Relaxed crystal structures

SmRh2B2C (I4/mmm), relaxed in r2SCAN:
{"group": "I4/mmm", "cell": {"a": 3.814, "c": 10.284}, "sites": [["Sm", "2a", 0, 0, 0], ["Rh", "4d", 0, 0.5, 0.25], ["B", "4e", 0, 0, 0.3545], ["C", "2b", 0, 0, 0.5]]}

LuCo2B2C (I4/mmm), no spin, relaxed in r2SCAN:
{"group": "I4/mmm", "cell": {"a": 3.431, "c": 10.458}, "sites": [["Lu", "2a", 0, 0, 0], ["Co", "4d", 0, 0.5, 0.25], ["B", "4e", 0, 0, 0.3562], ["C", "2b", 0, 0, 0.5]]}

Lu2Co4B4C2H (Amm2), no spin, relaxed in r2SCAN:
{"group": "Amm2", "cell": {"a": 4.852, "b": 4.853, "c": 10.592}, "sites": [["Lu", "2a", 0, 0, -0.0155], ["Lu", "2b", 0.5, 0, 0.496], ["C", "2a", 0, 0, 0.501], ["C", "2b", 0.5, 0, -0.0034], ["B", "2a", 0, 0, 0.3601], ["B", "2a", 0, 0, 0.6422], ["B", "2b", 0.5, 0, 0.1387], ["B", "2b", 0.5, 0, 0.8533], ["Co", "8f", 0.2503, 0.2493, 0.2465], ["H", "2a", 0, 0, 0.1965]]}

Th2Ir4B4C2H (C2), no spin, relaxed in r2SCAN:
{"group": "C2", "cell": {"a": 5.525, "b": 10.37, "c": 5.524, "beta": 90.67}, "sites": [["Th", "4c", 0.2569, -0.006, 0.2546], ["C", "4c", 0.2628, 0.0017, 0.734], ["B", "4c", 0.2596, 0.1495, 0.7424], ["B", "4c", 0.2521, 0.8542, 0.7472], ["Ir", "2a", 0, 0.252, 0], ["Ir", "2a", 0, 0.7522, 0], ["Ir", "2b", 0, 0.2471, 0.5], ["Ir", "2b", 0, 0.7524, 0.5], ["H", "2a", 0, 0.0963, 0]]}

Th2Pt4B4C2H (Cm), no spin, relaxed in r2SCAN:
{"group": "Cm", "cell": {"a": 5.46, "b": 10.942, "c": 5.45, "beta": 88.17}, "sites": [["Th", "2a", -0.02, 0, -0.015], ["Th", "2a", 0.5016, 0, 0.5188], ["C", "2a", 0.4786, 0, 0.0098], ["C", "2a", 0.017, 0, 0.4823], ["B", "4b", 0.511, 0.1412, -0.022], ["B", "4b", 0.0063, 0.1358, 0.4883], ["Pt", "4b", 0.257, 0.2525, 0.2368], ["Pt", "4b", 0.257, 0.2598, 0.7365], ["H", "2a", 0.3321, 0, 0.1622]]}

SmPt2B2C (I4mm), relaxed in r2SCAN:
{"group": "I4mm", "cell": {"a": 3.835, "c": 10.886}, "sites": [["Sm", "2a", 0, 0, 0], ["Pt", "4b", 0, 0.5, 0.2428], ["C", "2a", 0, 0, 0.3583], ["B", "2a", 0, 0, 0.4895], ["B", "2a", 0, 0, 0.6364]]}

SmPt2B2C (P4/mmm), relaxed in r2SCAN:
{"group": "P4/mmm", "cell": {"a": 3.796, "c": 5.458}, "sites": [["Sm", "1a", 0, 0, 0], ["C", "1c", 0.5, 0.5, 0], ["B", "2h", 0.5, 0.5, 0.2676], ["Pt", "2e", 0, 0.5, 0.5]]}

SmRh2B2C (P4/mmm), relaxed in r2SCAN:
{"group": "P4/mmm", "cell": {"a": 3.908, "c": 4.936}, "sites": [["Sm", "1a", 0, 0, 0], ["C", "1c", 0.5, 0.5, 0], ["B", "2h", 0.5, 0.5, 0.2979], ["Rh", "2e", 0, 0.5, 0.5]]}
